Relaxed structures from a DFT study of these cases:
- the reaction Hf(Me2amd)* + F* + H(Me2amd)(g) → Hf(Me2amd)2* + HF(g) (Me2amd = N,N'-dimethylacetamidinate) at a top Hf atom (originally bonded to already come out onto the surface, 6.3 Å from its site, and has 6 F) on fluorinated monoclinic HfO2(-111), with 18.3 F per nm²
- the reaction Hf(Me2amd)2* + 2 F* → Hf vacancy + HfF2(Me2amd)2(g) (Me2amd = N,N'-dimethylacetamidinate) at a top Hf atom (originally bonded to already come out onto the surface, 6.3 Å from its site, and has 6 F) on fluorinated monoclinic HfO2(-111), with 18.3 F per nm²
- the reaction Hf* + 4 F* → Hf vacancy + HfF4(g) at a top Hf atom (originally bonded to already come out onto the surface, 6.3 Å from its site, and has 6 F) on fluorinated monoclinic HfO2(-111), with 18.3 F per nm²
- the reaction Hf* + 4 F* + 2 H(Me2amd)(g) → Hf vacancy + HfF2(Me2amd)2(g) + 2 HF(g) (Me2amd = N,N'-dimethylacetamidinate) at a top Hf atom (originally bonded to already come out onto the surface, 6.3 Å from its site, and has 6 F) on fluorinated monoclinic HfO2(-111), with 18.3 F per nm²
- a top Hf atom (originally bonded to already come out onto the surface, 6.3 Å from its site, and has 6 F) carrying 1 Me2amd (the surface has 1 F fewer; Me2amd = N,N'-dimethylacetamidinate) on fluorinated monoclinic HfO2(-111), with 18.3 F per nm²
- a top Hf atom (originally bonded to already come out onto the surface, 6.3 Å from its site, and has 6 F) carrying 2 Me2amd (the surface has 2 F fewer; Me2amd = N,N'-dimethylacetamidinate) on fluorinated monoclinic HfO2(-111), with 18.3 F per nm²

They can include metastable forms and reference structures, such as a clean host or a free molecule. Learned potentials proposed many of the starting structures, and made any amorphous part.

A slab (C8F46H18Hf36N4O48), relaxed in r2SCAN+rVV10 with the first 48 atoms held:
160
Lattice="11.8704 0 0 -4.9449 11.0328 0 0 0 30" pbc="T T F"
F 9.338 1.95 6.002
F 3.736 5.632 6
F -1.868 9.308 6
F 6.496 1.331 6.55
F 0.893 5.012 6.549
F 7.156 8.689 6.55
F 2.478 2.904 6.79
F 8.741 6.584 6.793
F 3.136 10.257 6.793
F -0.059 2.375 6.91
F 6.208 6.051 6.912
F 0.603 9.726 6.913
F 7.902 3.656 7.112
F 2.297 7.333 7.113
F -3.308 11.009 7.113
F 10.588 0.273 7.436
F 4.982 3.952 7.436
F -0.624 7.63 7.437
O 4.238 0.622 7.831
Hf 9.644 2.478 7.787
O -1.368 4.301 7.831
Hf 4.039 6.155 7.787
O 4.898 7.978 7.832
Hf -1.566 9.832 7.787
Hf 6.326 0.195 8.047
Hf 0.721 3.875 8.045
Hf 6.986 7.552 8.046
Hf 3.796 2.488 8.232
Hf -1.809 6.166 8.234
Hf 4.457 9.844 8.233
F 8.348 0.873 8.5
F 2.743 4.551 8.499
F -2.862 8.229 8.502
Hf 0.484 0.349 8.714
Hf 6.749 4.027 8.713
Hf 1.143 7.705 8.713
F 1.806 2.053 8.871
O 5.873 2.157 8.941
F 8.072 5.729 8.873
O 0.267 5.835 8.941
F 2.467 9.407 8.875
O 6.533 9.512 8.942
O -0.677 2.062 9.205
O 5.588 5.74 9.205
O -0.017 9.419 9.206
O 8.494 3.226 9.455
O 2.889 6.904 9.455
O -2.716 10.583 9.456
O 3.793 2.913 10.182
O -1.79 6.552 10.17
O 4.468 10.272 10.164
O 6.566 0.2 10.481
O 0.977 3.84 10.502
O 7.276 7.575 10.473
O 0.23 0.245 10.78
O 6.47 3.941 10.822
O 0.871 7.62 10.815
Hf 5.458 1.999 11.128
Hf -0.078 5.616 11.099
Hf 6.134 9.337 11.101
O 4.871 7.773 11.227
O 4.18 0.424 11.325
Hf -0.328 2.234 11.31
Hf 5.98 6.001 11.293
Hf 0.385 9.668 11.304
O 9.567 1.691 11.476
Hf 8.51 3.494 11.521
O -1.353 4.045 11.464
O 4.046 5.358 11.546
Hf 2.927 7.145 11.503
Hf -2.69 10.849 11.493
O -1.579 9.066 11.582
Hf 8.334 0.116 11.701
Hf -2.852 7.462 11.676
Hf 2.753 3.8 11.766
O 8.047 5.566 11.971
O 2.452 9.216 12.002
O 1.759 1.877 12.052
O 7.183 1.911 12.321
O 1.659 5.592 12.293
O -3.976 9.299 12.339
O -1.156 6.547 12.592
O 5.137 10.233 12.631
O 4.408 2.846 12.714
O -0.406 1.463 13.316
O 6.045 6.331 13.333
O 0.541 10.083 13.336
O 3.318 7.395 13.548
O 8.559 3.683 13.578
O 8.09 0.08 13.842
O -3.186 7.279 13.832
O -2.434 10.947 13.79
O 2.286 3.645 13.925
F 0.827 7.544 13.902
Hf 7.728 5.428 14.118
Hf 2.287 9.148 14.12
Hf 1.367 1.759 14.172
F 6.225 3.836 14.262
F 0.017 5.029 14.26
Hf 10.225 0.117 14.485
Hf 7.632 2.081 14.524
Hf -1.133 6.831 14.549
F 6.38 8.676 14.522
Hf -3.458 9.194 14.514
F 5.543 1.418 14.638
Hf 4.259 3.384 14.743
Hf 1.912 5.724 14.761
O 3.98 5.336 14.9
O -1.437 8.817 14.851
Hf -0.614 10.692 14.938
Hf 4.911 7.148 14.964
O 9.524 1.815 15.135
F 4.153 9.237 15.065
F -4.537 10.947 15.118
F 3.202 1.648 15.346
F -2.44 5.539 15.395
F 0.56 2.463 15.742
F 6.68 6.086 15.715
F 1.135 9.745 15.703
F 2.553 7.467 15.756
F 0.193 6.614 16.044
F 7.803 3.361 16.12
F 7.44 0.938 16.258
F 1.958 4.71 16.371
F -3.64 8.762 16.361
F 4.918 3.185 16.527
F 5.172 10.914 16.509
F 4.946 7.443 16.842
F -0.99 10.722 16.809
Hf 9.175 1.766 17.339
H 8.807 5.317 17.733
N 10.095 3.692 17.837
H 1.288 1.192 17.919
H -1.374 5.76 17.99
H 2.624 9.448 18.03
N -0.721 1.787 18.168
C -2.148 5.027 18.243
H -4.829 10.929 18.183
C -0.696 3.107 18.35
H 4.369 9.377 18.263
C 0.384 0.912 18.471
H 6.962 4.159 18.541
H 0.698 4.702 18.465
N 8.498 0.2 18.716
C 3.449 9.789 18.667
H 5.512 0.257 18.916
N 7.718 2.253 18.863
H 5.72 2.968 18.866
C 7.496 0.964 19.133
C 6.732 3.277 19.136
C 0.377 3.852 19.067
H 1.237 3.221 19.274
H 9.537 5.091 19.323
H 0.624 0.905 19.54
C 6.231 0.44 19.722
H 3.304 9.365 19.666
H -0.015 4.241 20.011
H 6.746 3.569 20.192
H 1.454 10.528 20.236
H 5.789 1.158 20.41

A slab (C8F46H18Hf36N4O48), relaxed in r2SCAN+rVV10 with the first 48 atoms held:
160
Lattice="11.8704 0 0 -4.9449 11.0328 0 0 0 30" pbc="T T F"
F 9.338 1.95 6.002
F 3.736 5.632 6
F -1.868 9.308 6
F 6.496 1.331 6.55
F 0.893 5.012 6.549
F 7.156 8.689 6.55
F 2.478 2.904 6.79
F 8.741 6.584 6.793
F 3.136 10.257 6.793
F -0.059 2.375 6.91
F 6.208 6.051 6.912
F 0.603 9.726 6.913
F 7.902 3.656 7.112
F 2.297 7.333 7.113
F -3.308 11.009 7.113
F 10.588 0.273 7.436
F 4.982 3.952 7.436
F -0.624 7.63 7.437
O 4.238 0.622 7.831
Hf 9.644 2.478 7.787
O -1.368 4.301 7.831
Hf 4.039 6.155 7.787
O 4.898 7.978 7.832
Hf -1.566 9.832 7.787
Hf 6.326 0.195 8.047
Hf 0.721 3.875 8.045
Hf 6.986 7.552 8.046
Hf 3.796 2.488 8.232
Hf -1.809 6.166 8.234
Hf 4.457 9.844 8.233
F 8.348 0.873 8.5
F 2.743 4.551 8.499
F -2.862 8.229 8.502
Hf 0.484 0.349 8.714
Hf 6.749 4.027 8.713
Hf 1.143 7.705 8.713
F 1.806 2.053 8.871
O 5.873 2.157 8.941
F 8.072 5.729 8.873
O 0.267 5.835 8.941
F 2.467 9.407 8.875
O 6.533 9.512 8.942
O -0.677 2.062 9.205
O 5.588 5.74 9.205
O -0.017 9.419 9.206
O 8.494 3.226 9.455
O 2.889 6.904 9.455
O -2.716 10.583 9.456
O 3.794 2.913 10.183
O -1.79 6.552 10.17
O 4.467 10.272 10.164
O 6.566 0.2 10.481
O 0.978 3.841 10.503
O 7.276 7.574 10.473
O 0.23 0.245 10.78
O 6.47 3.941 10.822
O 0.871 7.619 10.815
Hf 5.458 1.999 11.128
Hf -0.078 5.616 11.1
Hf 6.133 9.337 11.101
O 4.87 7.774 11.226
O 4.18 0.424 11.325
Hf -0.328 2.234 11.31
Hf 5.98 6 11.291
Hf 0.385 9.668 11.304
O 9.567 1.691 11.476
Hf 8.51 3.493 11.522
O -1.353 4.045 11.465
O 4.045 5.358 11.544
Hf 2.927 7.146 11.503
Hf -2.69 10.849 11.493
O -1.579 9.066 11.582
Hf 8.334 0.116 11.702
Hf -2.851 7.462 11.676
Hf 2.754 3.799 11.767
O 8.047 5.565 11.971
O 2.451 9.216 12.002
O 1.76 1.877 12.051
O 7.183 1.911 12.322
O 1.66 5.592 12.299
O -3.976 9.299 12.337
O -1.157 6.547 12.592
O 5.136 10.233 12.63
O 4.41 2.846 12.715
O -0.406 1.462 13.316
O 6.044 6.33 13.331
O 0.541 10.087 13.336
O 3.317 7.395 13.547
O 8.557 3.683 13.581
O 8.091 0.079 13.843
O -3.188 7.281 13.831
O -2.435 10.947 13.789
O 2.286 3.644 13.923
F 0.825 7.546 13.897
Hf 7.726 5.431 14.114
Hf 2.285 9.148 14.12
Hf 1.366 1.76 14.173
F 6.227 3.837 14.277
F 0.015 5.029 14.26
Hf 10.226 0.115 14.484
Hf 7.635 2.08 14.529
F 6.378 8.677 14.52
Hf -3.458 9.194 14.513
F 5.545 1.42 14.646
Hf -1.135 6.831 14.551
Hf 4.257 3.386 14.745
Hf 1.912 5.728 14.747
O -1.438 8.818 14.849
O 3.98 5.337 14.893
Hf -0.615 10.694 14.937
Hf 4.91 7.149 14.964
O 9.527 1.813 15.135
F 4.152 9.235 15.064
F -4.537 10.947 15.118
F 3.202 1.646 15.343
F -2.444 5.54 15.395
F 0.562 2.46 15.745
F 6.68 6.092 15.713
F 1.132 9.744 15.703
F 2.548 7.47 15.751
F 0.191 6.617 16.042
F 7.808 3.348 16.134
F 7.446 0.927 16.259
F 1.96 4.713 16.361
F -3.642 8.76 16.359
F 4.902 3.188 16.535
F 5.172 10.907 16.508
F 4.94 7.437 16.843
F -0.992 10.724 16.808
Hf 9.179 1.756 17.343
H 8.837 5.313 17.73
N 10.11 3.677 17.847
H 1.293 1.174 17.942
H -1.342 5.741 18.004
H 2.609 9.448 18.016
N -0.718 1.767 18.174
C -2.126 5.016 18.249
H -4.827 10.907 18.167
H 4.353 9.361 18.25
C -0.688 3.085 18.365
H 0.843 4.544 18.409
C 0.382 0.885 18.476
H 7.011 4.169 18.579
N 8.498 0.187 18.716
C 3.436 9.778 18.657
H 5.744 2.984 18.814
H 5.498 0.311 18.871
N 7.732 2.246 18.874
C 7.497 0.955 19.128
C 6.747 3.273 19.135
C 0.388 3.82 19.088
H 9.548 5.082 19.327
H 0.607 0.858 19.548
H 1.16 3.149 19.453
C 6.215 0.44 19.69
H 3.287 9.349 19.652
H -0.037 4.373 19.928
H 6.719 3.532 20.2
H 1.408 10.507 20.17
H 5.785 1.146 20.398

A slab (C8F46H18Hf36N4O48), relaxed in r2SCAN+rVV10 with the first 48 atoms held:
160
Lattice="11.8704 0 0 -4.9449 11.0328 0 0 0 30" pbc="T T F"
F 9.338 1.95 6.002
F 3.736 5.632 6
F -1.868 9.308 6
F 6.496 1.331 6.55
F 0.893 5.012 6.549
F 7.156 8.689 6.55
F 2.478 2.904 6.79
F 8.741 6.584 6.793
F 3.136 10.257 6.793
F -0.059 2.375 6.91
F 6.208 6.051 6.912
F 0.603 9.726 6.913
F 7.902 3.656 7.112
F 2.297 7.333 7.113
F -3.308 11.009 7.113
F 10.588 0.273 7.436
F 4.982 3.952 7.436
F -0.624 7.63 7.437
O 4.238 0.622 7.831
Hf 9.644 2.478 7.787
O -1.368 4.301 7.831
Hf 4.039 6.155 7.787
O 4.898 7.978 7.832
Hf -1.566 9.832 7.787
Hf 6.326 0.195 8.047
Hf 0.721 3.875 8.045
Hf 6.986 7.552 8.046
Hf 3.796 2.488 8.232
Hf -1.809 6.166 8.234
Hf 4.457 9.844 8.233
F 8.348 0.873 8.5
F 2.743 4.551 8.499
F -2.862 8.229 8.502
Hf 0.484 0.349 8.714
Hf 6.749 4.027 8.713
Hf 1.143 7.705 8.713
F 1.806 2.053 8.871
O 5.873 2.157 8.941
F 8.072 5.729 8.873
O 0.267 5.835 8.941
F 2.467 9.407 8.875
O 6.533 9.512 8.942
O -0.677 2.062 9.205
O 5.588 5.74 9.205
O -0.017 9.419 9.206
O 8.494 3.226 9.455
O 2.889 6.904 9.455
O -2.716 10.583 9.456
O 3.796 2.921 10.174
O -1.795 6.557 10.171
O 4.466 10.266 10.169
O 6.57 0.198 10.484
O 0.978 3.842 10.488
O 7.278 7.569 10.485
O 0.229 0.243 10.784
O 6.468 3.941 10.822
O 0.876 7.628 10.813
Hf 5.46 1.995 11.122
Hf -0.081 5.62 11.093
Hf 6.137 9.334 11.102
O 4.875 7.772 11.24
O 4.177 0.418 11.299
Hf -0.333 2.237 11.306
Hf 5.994 5.995 11.317
Hf 0.381 9.666 11.301
O -1.348 4.046 11.439
O 9.571 1.686 11.465
Hf 8.511 3.499 11.514
Hf 2.933 7.149 11.5
Hf -2.69 10.849 11.493
O 4.058 5.356 11.577
O -1.582 9.064 11.595
Hf 8.335 0.124 11.708
Hf 2.744 3.8 11.746
Hf -2.857 7.447 11.699
O 8.055 5.546 12
O 2.46 9.221 12.014
O 1.733 1.887 12.056
O 7.19 1.915 12.318
O 1.66 5.6 12.279
O -3.974 9.3 12.348
O -1.153 6.544 12.588
O 5.141 10.245 12.636
O 4.355 2.793 12.681
O 6.102 6.385 13.345
O 0.545 10.106 13.331
O -0.431 1.496 13.351
O 8.666 3.643 13.555
O 3.305 7.386 13.555
O -2.427 10.979 13.781
O 8.11 0.115 13.873
O 2.297 3.671 13.919
O -3.174 7.281 13.864
F 0.821 7.575 13.869
F 6.186 3.88 13.968
Hf 2.277 9.162 14.123
Hf 1.37 1.788 14.178
Hf 7.758 5.373 14.198
F 0.046 5.064 14.266
Hf 10.247 0.11 14.482
Hf 7.672 2.142 14.526
Hf -1.12 6.867 14.543
F 6.382 8.77 14.54
Hf -3.434 9.211 14.514
F 5.58 1.459 14.592
Hf 4.289 3.417 14.679
Hf 1.941 5.77 14.727
O -1.412 8.861 14.842
O 4.008 5.365 14.874
Hf 4.95 7.174 14.924
Hf -0.603 10.748 14.92
F 4.149 9.237 15.041
F -4.504 10.99 15.126
F 3.237 1.688 15.326
O 9.503 1.756 15.298
F -2.377 5.556 15.412
F 6.714 6.211 15.72
F 2.474 7.552 15.735
F 1.19 9.891 15.706
F 0.6 2.489 15.775
F 7.675 3.812 15.785
F 0.176 6.664 16.049
F 7.342 1.303 16.377
F 5.019 3.236 16.439
F 1.989 4.791 16.361
F -3.619 8.805 16.368
F 5.251 10.763 16.52
F 4.885 7.398 16.815
F -0.996 10.752 16.792
Hf 9.282 1.463 17.463
H 8.847 5.091 17.743
H 1.398 1.129 17.875
N 10.099 3.446 17.94
H -1.313 5.504 17.893
H 4.081 9.024 18.011
H 2.326 9.208 18.024
H 0.834 4.42 18.233
C -2.096 4.822 18.241
H -4.609 10.778 18.154
N -0.632 1.573 18.262
C -0.643 2.909 18.387
C 0.55 0.766 18.466
C 3.251 9.472 18.548
N 3.451 10.904 18.625
H 6.016 2.983 18.667
H 5.465 0.132 18.786
N 7.842 1.963 19.027
C 0.466 3.709 18.976
C 7.474 0.687 19.134
H 7.393 3.988 19.105
C 6.907 3.036 19.301
H 1.291 3.08 19.298
H -2.228 4.982 19.319
H 0.851 0.74 19.518
H 3.219 9.023 19.546
C 6.15 0.227 19.636
H 0.094 4.282 19.828
H 1.283 10.28 20.105
H 5.719 0.939 20.336
H 6.595 3.034 20.351

A slab (C8F46H18Hf36N4O48), relaxed in r2SCAN+rVV10 with the first 48 atoms held:
160
Lattice="11.8704 0 0 -4.9449 11.0328 0 0 0 30" pbc="T T F"
F 9.338 1.95 6.002
F 3.736 5.632 6
F -1.868 9.308 6
F 6.496 1.331 6.55
F 0.893 5.012 6.549
F 7.156 8.689 6.55
F 2.478 2.904 6.79
F 8.741 6.584 6.793
F 3.136 10.257 6.793
F -0.059 2.375 6.91
F 6.208 6.051 6.912
F 0.603 9.726 6.913
F 7.902 3.656 7.112
F 2.297 7.333 7.113
F -3.308 11.009 7.113
F 10.588 0.273 7.436
F 4.982 3.952 7.436
F -0.624 7.63 7.437
O 4.238 0.622 7.831
Hf 9.644 2.478 7.787
O -1.368 4.301 7.831
Hf 4.039 6.155 7.787
O 4.898 7.978 7.832
Hf -1.566 9.832 7.787
Hf 6.326 0.195 8.047
Hf 0.721 3.875 8.045
Hf 6.986 7.552 8.046
Hf 3.796 2.488 8.232
Hf -1.809 6.166 8.234
Hf 4.457 9.844 8.233
F 8.348 0.873 8.5
F 2.743 4.551 8.499
F -2.862 8.229 8.502
Hf 0.484 0.349 8.714
Hf 6.749 4.027 8.713
Hf 1.143 7.705 8.713
F 1.806 2.053 8.871
O 5.873 2.157 8.941
F 8.072 5.729 8.873
O 0.267 5.835 8.941
F 2.467 9.407 8.875
O 6.533 9.512 8.942
O -0.677 2.062 9.205
O 5.588 5.74 9.205
O -0.017 9.419 9.206
O 8.494 3.226 9.455
O 2.889 6.904 9.455
O -2.716 10.583 9.456
O 3.796 2.921 10.174
O -1.795 6.557 10.171
O 4.466 10.267 10.169
O 6.569 0.198 10.484
O 0.979 3.842 10.489
O 7.278 7.569 10.485
O 0.229 0.243 10.784
O 6.468 3.941 10.822
O 0.876 7.628 10.813
Hf 5.46 1.995 11.122
Hf -0.081 5.62 11.093
Hf 6.137 9.334 11.102
O 4.875 7.772 11.24
O 4.177 0.418 11.299
Hf -0.333 2.237 11.306
Hf 5.994 5.995 11.317
Hf 0.381 9.667 11.301
O -1.348 4.046 11.439
O 9.571 1.687 11.465
Hf 8.511 3.5 11.514
Hf 2.933 7.149 11.5
Hf -2.69 10.848 11.492
O 4.057 5.356 11.576
O -1.582 9.064 11.594
Hf 8.335 0.125 11.708
Hf 2.744 3.8 11.747
Hf -2.857 7.447 11.698
O 8.055 5.546 11.999
O 2.46 9.222 12.013
O 1.733 1.886 12.055
O 7.189 1.915 12.319
O 1.66 5.6 12.28
O -3.974 9.3 12.348
O -1.153 6.545 12.588
O 5.141 10.246 12.636
O 4.355 2.794 12.682
O 6.102 6.383 13.345
O 0.545 10.106 13.331
O -0.431 1.497 13.35
O 8.664 3.644 13.555
O 3.306 7.386 13.554
O -2.428 10.978 13.783
O 8.11 0.116 13.872
O 2.296 3.669 13.919
O -3.174 7.28 13.865
F 0.822 7.575 13.869
F 6.187 3.877 13.972
Hf 2.278 9.162 14.121
Hf 1.37 1.787 14.178
Hf 7.757 5.373 14.199
F 0.045 5.063 14.266
Hf 10.246 0.112 14.482
Hf 7.671 2.142 14.526
Hf -1.12 6.867 14.543
F 6.382 8.765 14.539
Hf -3.435 9.21 14.515
F 5.58 1.458 14.591
Hf 4.288 3.416 14.68
Hf 1.94 5.769 14.727
O -1.412 8.86 14.842
O 4.006 5.364 14.875
Hf 4.948 7.174 14.926
Hf -0.603 10.746 14.92
F 4.15 9.238 15.039
F -4.507 10.987 15.124
F 3.236 1.687 15.328
O 9.503 1.758 15.297
F -2.377 5.558 15.414
F 6.711 6.207 15.721
F 2.481 7.547 15.734
F 1.19 9.886 15.705
F 0.6 2.484 15.776
F 7.678 3.81 15.788
F 0.181 6.662 16.046
F 7.344 1.298 16.374
F 5.018 3.235 16.441
F 1.988 4.786 16.36
F -3.619 8.805 16.368
F 5.248 10.764 16.518
F 4.89 7.407 16.816
F -0.993 10.751 16.792
Hf 9.285 1.467 17.461
H 8.873 5.096 17.74
H 1.398 1.115 17.883
N 10.114 3.444 17.945
H -1.286 5.499 17.899
H 4.071 9.03 18.012
H 2.317 9.223 18.018
H -4.614 10.765 18.144
H 0.921 4.321 18.223
C -2.074 4.822 18.244
N -0.63 1.562 18.266
C -0.634 2.898 18.397
C 0.547 0.749 18.467
C 3.241 9.482 18.546
N 3.448 10.913 18.626
H 6.01 2.987 18.672
H 5.461 0.158 18.776
N 7.843 1.975 19.019
C 0.479 3.685 18.994
C 7.471 0.7 19.129
H 7.392 4 19.07
C 6.911 3.051 19.291
H -2.212 4.983 19.321
H 1.253 3.042 19.403
H 0.844 0.711 19.52
H 3.203 9.032 19.544
C 6.144 0.246 19.628
H 0.096 4.338 19.781
H 1.269 10.297 20.095
H 5.717 0.959 20.33
H 6.617 3.067 20.345

A slab (C8F46H18Hf36N4O48), relaxed in r2SCAN+rVV10 with the first 48 atoms held:
160
Lattice="11.8704 0 0 -4.9449 11.0328 0 0 0 30" pbc="T T F"
F 9.338 1.95 6.002
F 3.736 5.632 6
F -1.868 9.308 6
F 6.496 1.331 6.55
F 0.893 5.012 6.549
F 7.156 8.689 6.55
F 2.478 2.904 6.79
F 8.741 6.584 6.793
F 3.136 10.257 6.793
F -0.059 2.375 6.91
F 6.208 6.051 6.912
F 0.603 9.726 6.913
F 7.902 3.656 7.112
F 2.297 7.333 7.113
F -3.308 11.009 7.113
F 10.588 0.273 7.436
F 4.982 3.952 7.436
F -0.624 7.63 7.437
O 4.238 0.622 7.831
Hf 9.644 2.478 7.787
O -1.368 4.301 7.831
Hf 4.039 6.155 7.787
O 4.898 7.978 7.832
Hf -1.566 9.832 7.787
Hf 6.326 0.195 8.047
Hf 0.721 3.875 8.045
Hf 6.986 7.552 8.046
Hf 3.796 2.488 8.232
Hf -1.809 6.166 8.234
Hf 4.457 9.844 8.233
F 8.348 0.873 8.5
F 2.743 4.551 8.499
F -2.862 8.229 8.502
Hf 0.484 0.349 8.714
Hf 6.749 4.027 8.713
Hf 1.143 7.705 8.713
F 1.806 2.053 8.871
O 5.873 2.157 8.941
F 8.072 5.729 8.873
O 0.267 5.835 8.941
F 2.467 9.407 8.875
O 6.533 9.512 8.942
O -0.677 2.062 9.205
O 5.588 5.74 9.205
O -0.017 9.419 9.206
O 8.494 3.226 9.455
O 2.889 6.904 9.455
O -2.716 10.583 9.456
O 3.791 2.91 10.185
O -1.793 6.569 10.182
O 4.485 10.299 10.158
O 6.594 0.2 10.474
O 1.01 3.874 10.527
O 7.267 7.554 10.488
O 0.208 0.257 10.805
O 6.481 3.948 10.812
O 0.879 7.612 10.824
Hf 5.47 1.998 11.107
Hf -0.098 5.658 11.139
Hf 6.161 9.315 11.075
O 4.852 7.779 11.214
O 4.203 0.419 11.256
Hf -0.261 2.308 11.26
O -1.38 4.085 11.301
Hf 5.966 5.995 11.286
Hf 0.36 9.677 11.297
Hf 8.545 3.504 11.518
O 4.018 5.36 11.544
Hf 2.923 7.135 11.496
O -1.577 9.045 11.542
Hf -2.678 10.861 11.503
O 9.665 1.69 11.62
Hf 8.353 0.126 11.684
Hf -2.825 7.456 11.742
Hf 2.773 3.763 11.82
O 8.01 5.541 12.011
O 2.423 9.232 11.99
O 1.745 1.837 12.05
O 7.232 1.911 12.277
O -3.961 9.264 12.306
O 1.641 5.592 12.375
O 5.066 10.152 12.612
O 4.478 2.836 12.691
O -1.146 6.545 12.673
F -0.193 2.63 13.335
O 5.953 6.335 13.333
O 0.431 9.974 13.369
O 8.716 3.666 13.611
O 3.269 7.415 13.581
O -2.284 10.948 13.598
O 8.046 0.04 13.88
O 2.382 3.623 13.95
O -3.248 7.331 13.882
O 0.17 0.074 14.116
Hf 7.641 5.383 14.099
Hf 2.162 9.162 14.065
Hf 1.442 1.667 14.268
F 0.817 7.463 14.325
Hf 7.695 2.11 14.435
F 6.197 8.706 14.424
Hf -3.534 9.38 14.443
O 6.443 3.758 14.516
Hf 5.203 10.722 14.524
F 5.662 1.297 14.646
F -0.035 5.143 14.561
Hf 1.987 5.588 14.688
Hf -1.282 6.842 14.732
Hf 4.5 3.33 14.774
F 9.76 1.614 14.867
O 4.06 5.256 14.915
Hf 4.832 7.076 14.974
O -1.554 8.842 14.963
Hf -0.7 10.665 15.088
F 3.329 1.645 15.238
F 3.941 9.198 15.271
F 9.21 5.501 15.491
F 6.599 6.163 15.724
F 1.188 9.758 15.73
F 0.647 2.217 15.9
F 2.812 7.125 15.925
F -2.928 10.777 15.893
F 7.692 1.916 16.344
F 7.796 8.577 16.288
F 1.778 4.765 16.377
F 5.9 10.367 16.417
F -0.553 6.837 16.526
F 4.791 3.169 16.658
F 5.202 7.8 16.872
F -0.548 10.997 16.957
Hf 6.601 8.963 17.992
H 2.938 10.225 18.022
H 6.808 5.057 18.118
H 0.279 1.745 18.329
H -2.042 6.087 18.336
H -1.357 8.446 18.264
H 9.062 1.413 18.356
H 3.168 8.506 18.357
H 5.272 5.794 18.551
C 3.36 9.508 18.736
H -1.947 10.049 18.677
C 6.318 5.713 18.843
N 6.898 7.04 18.883
N 4.788 9.678 18.922
H 1.581 0.753 18.971
N -3.357 8.545 18.969
C -1.982 9.003 18.97
N 6.65 10.86 19.049
C 0.537 1.027 19.113
C 8.211 7.256 19.058
C 5.323 10.887 19.134
C -2.641 6.185 19.248
C 9.451 1.085 19.327
H 8.772 5.226 19.478
H 2.817 9.621 19.68
H 10.042 1.893 19.75
H 6.351 5.234 19.826
H 8.588 0.881 19.96
H -1.95 6.465 20.044
H -1.538 8.916 19.967
H 0.453 1.516 20.088
